Relaxed surfaces of NHfSc3 (P3m1)

Miller indices refer to the conventional cell with roughly a = 3.2 Å, c = 10.5 Å. A slab's termination, or an adsorbate's site, needn't be the most stable one. Unless it was free, the lattice is the bulk crystal's, which may come from another functional.

A (0001) slab (2 Hf, 2 N and 6 Sc atoms, net moment 0.7 μB), relaxed in r2SCAN with the first 5 atoms held:
10
Lattice="3.231 0 0 -1.6155 2.7981 0 0 0 33.4566" pbc="T T F"
Hf 1.615 0.933 12.797
N 0 0 14.095
Sc 0 1.865 15.296
Sc 1.615 0.933 18.161
Sc 0 1.865 20.836
Sc 1.615 0.933 7.52
Sc 0 1.865 10.145
Hf 1.615 0.933 23.43
N 0 0 24.769
Sc 0 1.865 25.903

A (01-12) slab (10 Hf, 10 N and 30 Sc atoms), relaxed in r2SCAN with the first 10 atoms held:
50
Lattice="3.231 0 0 0 24.0806 0 0 0 25.4157" pbc="T T F"
Hf 1.615 3.609 12.47
Sc 0 9.659 12.455
Hf 1.615 15.649 12.47
Sc 0 21.699 12.455
N 0 5.191 12.693
N 0 17.232 12.693
Sc 0 0.854 12.863
Sc 0 12.894 12.863
Sc 1.615 6.688 12.961
Sc 1.615 18.729 12.961
Sc 0 6.936 7.569
Sc 0 18.976 7.569
Hf 1.615 1.071 7.689
Hf 1.615 13.112 7.689
N 0 2.53 7.793
Sc 0 10.286 7.824
N 0 14.571 7.793
Sc 0 22.326 7.824
Sc 1.615 4.048 8.053
Sc 1.615 16.088 8.053
Sc 1.615 8.367 9.885
Sc 1.615 20.408 9.885
Hf 0 2.257 10.072
Hf 0 14.298 10.072
N 1.615 3.876 10.242
N 1.615 15.917 10.242
Sc 1.615 11.562 10.327
Sc 1.615 23.602 10.327
Sc 0 5.366 10.459
Sc 0 17.406 10.459
Hf 0 4.912 14.964
Sc 1.615 10.986 15.018
Hf 0 16.952 14.964
Sc 1.615 23.026 15.018
N 1.615 6.493 15.149
N 1.615 18.533 15.149
Sc 0 8.065 15.335
Sc 0 20.106 15.335
Sc 1.615 2.176 15.417
Sc 1.615 14.216 15.417
Hf 1.615 6.286 17.3
Hf 1.615 18.327 17.3
Sc 0 0.286 17.482
Sc 0 12.327 17.482
N 0 7.816 17.613
N 0 19.856 17.613
Sc 0 3.562 17.807
Sc 1.615 9.259 17.773
Sc 0 15.603 17.807
Sc 1.615 21.3 17.773

A (01-13) slab (10 Hf, 10 N and 30 Sc atoms, net moment 0.1 μB), relaxed in r2SCAN with the first 20 atoms held:
50
Lattice="3.231 0 0 0 27.1378 0 0 0 27.1508" pbc="T T F"
N 0 3.452 11.907
Sc 1.615 4.973 11.897
N 1.615 17.021 11.907
Sc 0 18.542 11.897
Hf 1.615 1.856 11.977
Hf 0 15.425 11.977
Sc 1.615 12.788 12.866
Sc 0 26.357 12.866
Sc 1.615 9.532 13.056
Sc 0 23.101 13.056
N 1.615 5.183 14.106
Sc 0 6.704 14.095
N 0 18.752 14.106
Sc 1.615 20.273 14.095
Hf 0 3.587 14.175
Hf 1.615 17.156 14.175
Sc 1.615 0.95 15.065
Sc 0 14.519 15.065
Sc 0 11.263 15.254
Sc 1.615 24.832 15.254
N 0 27.115 7.548
Sc 1.615 1.449 7.6
Hf 1.615 25.626 7.732
Sc 0 22.894 8.371
Sc 0 19.554 8.734
N 1.615 1.768 9.713
Sc 0 3.254 9.721
N 0 15.245 9.72
Sc 1.615 16.807 9.71
Hf 0 0.111 9.854
Hf 1.615 13.798 9.911
Sc 1.615 24.592 10.614
Sc 0 11.077 10.658
Sc 1.615 21.373 10.752
Sc 0 7.689 10.906
Sc 0 22.038 16.176
Hf 1.615 5.338 16.3
N 0 6.91 16.348
Sc 1.615 8.37 16.264
N 1.615 20.47 16.279
Hf 0 18.895 16.375
Sc 0 2.744 17.209
Sc 1.615 16.272 17.27
Sc 0 26.61 17.448
Sc 1.615 13.029 17.522
Sc 1.615 23.686 18.33
Hf 1.615 20.683 18.44
N 0 22.239 18.449
Sc 0 18.095 19.447
Sc 0 14.969 19.557

A (01-14) slab (12 Hf, 12 N and 36 Sc atoms, net moment 3.1 μB), relaxed in r2SCAN with the first 32 atoms held:
60
Lattice="3.231 0 0 0 30.9141 0 0 0 29.0076" pbc="T T F"
N 0 4.044 11.586
N 0 19.501 11.586
Hf 1.615 2.474 11.882
Sc 1.615 10.225 11.858
Hf 1.615 17.931 11.882
Sc 1.615 25.682 11.858
Sc 0 15.447 13.138
Sc 0 30.904 13.138
Sc 0 7.574 13.29
Sc 0 23.031 13.29
N 1.615 6.07 13.516
N 1.615 21.527 13.516
Hf 0 4.5 13.812
Sc 0 12.251 13.788
Hf 0 19.957 13.812
Sc 0 27.708 13.788
Sc 1.615 2.016 15.068
Sc 1.615 17.473 15.068
Sc 1.615 9.6 15.219
Sc 1.615 25.057 15.219
N 0 8.096 15.446
N 0 23.553 15.446
Hf 1.615 6.526 15.742
Sc 1.615 14.277 15.718
Hf 1.615 21.983 15.742
Sc 1.615 29.734 15.718
Sc 0 4.042 16.998
Sc 0 19.499 16.998
Sc 0 11.626 17.149
Sc 0 27.083 17.149
N 1.615 10.122 17.376
N 1.615 25.579 17.376
Sc 1.615 1.394 7.615
N 0 30.849 7.779
Hf 1.615 29.403 8.182
Sc 0 26.803 9.248
Sc 0 3.472 9.459
Sc 0 19.021 9.499
N 1.615 17.525 9.643
N 1.615 2.021 9.66
Hf 0 0.409 10.041
Hf 0 16.066 10.041
Sc 0 23.528 9.991
Sc 1.615 13.482 11.164
Sc 1.615 28.823 11.18
Sc 1.615 5.548 11.383
Sc 1.615 21.011 11.392
Sc 0 0.899 17.618
Hf 0 8.571 17.593
Sc 0 16.237 17.716
Hf 0 24.025 17.683
Sc 1.615 6.111 18.887
Sc 1.615 21.57 18.932
Sc 1.615 29.065 19.032
N 0 27.636 19.341
Sc 1.615 2.911 19.481
Hf 1.615 26.077 19.524
Sc 1.615 18.466 19.592
Sc 0 23.662 20.851
Sc 0 20.594 21.389
